Relaxed crystal structures

TlBi2O4Cl (P4/mmm), relaxed in r2SCAN+rVV10:
{"group": "P4/mmm", "cell": {"a": 3.847, "c": 8.915}, "sites": [["Tl", "1a", 0, 0, 0], ["Bi", "2h", 0.5, 0.5, 0.2801], ["Cl", "1b", 0, 0, 0.5], ["O", "4i", 0, 0.5, 0.156]]}

YBi2O4I (P4/mmm), relaxed in r2SCAN+rVV10:
{"group": "P4/mmm", "cell": {"a": 3.898, "c": 9.565}, "sites": [["Y", "1a", 0, 0, 0], ["Bi", "2h", 0.5, 0.5, 0.2571], ["I", "1b", 0, 0, 0.5], ["O", "4i", 0, 0.5, 0.143]]}

NaTe2O4Cl (P4/mmm), relaxed in r2SCAN+rVV10:
{"group": "P4/mmm", "cell": {"a": 3.612, "c": 9.054}, "sites": [["Na", "1a", 0, 0, 0], ["Te", "2h", 0.5, 0.5, 0.2734], ["Cl", "1b", 0, 0, 0.5], ["O", "4i", 0, 0.5, 0.1754]]}

RbTe2O4Cl (P4/mmm), relaxed in r2SCAN+rVV10:
{"group": "P4/mmm", "cell": {"a": 3.632, "c": 10.238}, "sites": [["Rb", "1a", 0, 0, 0], ["Te", "2h", 0.5, 0.5, 0.2998], ["Cl", "1b", 0, 0, 0.5], ["O", "4i", 0, 0.5, 0.214]]}

LiTe2O4Cl (P4/mmm), relaxed in r2SCAN+rVV10:
{"group": "P4/mmm", "cell": {"a": 3.585, "c": 8.693}, "sites": [["Li", "1a", 0, 0, 0], ["Te", "2h", 0.5, 0.5, 0.2636], ["Cl", "1b", 0, 0, 0.5], ["O", "4i", 0, 0.5, 0.1599]]}

YSb2O4Cl (P4/mmm), relaxed in r2SCAN+rVV10:
{"group": "P4/mmm", "cell": {"a": 3.762, "c": 8.696}, "sites": [["Y", "1a", 0, 0, 0], ["Sb", "2h", 0.5, 0.5, 0.2807], ["Cl", "1b", 0, 0, 0.5], ["O", "4i", 0, 0.5, 0.1608]]}
